Relaxed crystal structures

BaBAsO5 (P3121), relaxed in HSE06:
{"group": "P3_121", "cell": {"a": 7.33, "c": 7.117}, "sites": [["Ba", "3a", 0.3888, 0, "1/3"], ["B", "3a", 0.9037, 0, "1/3"], ["As", "3b", 0.3936, 0, "5/6"], ["O", "3b", 0.9717, 0, "5/6"], ["O", "6c", 0.1422, 0.3207, 0.023], ["O", "6c", 0.1496, 0.5829, 0.3145]]}

BaPbHf2O6 (Imm2), relaxed in HSE06:
{"group": "Imm2", "cell": {"a": 5.877, "b": 8.298, "c": 5.935}, "sites": [["Ba", "2a", 0, 0, 0], ["Pb", "2b", 0, 0.5, 0.0606], ["Hf", "4d", 0, 0.2464, 0.4944], ["O", "2a", 0, 0, 0.4577], ["O", "2b", 0, 0.5, 0.4744], ["O", "8e", 0.2428, 0.2658, 0.2258]]}

BaPbHf2O6 (R3), relaxed in HSE06:
{"group": "R3", "cell": {"a": 5.88, "c": 14.509}, "sites": [["Ba", "3a", 0, 0, 0.26], ["Pb", "3a", 0, 0, 0.7836], ["Hf", "3a", 0, 0, 0.0093], ["Hf", "3a", 0, 0, 0.5045], ["O", "9b", 0.5213, 0.0146, 0.2452], ["O", "9b", 0.4848, 0.0029, 0.7511]]}
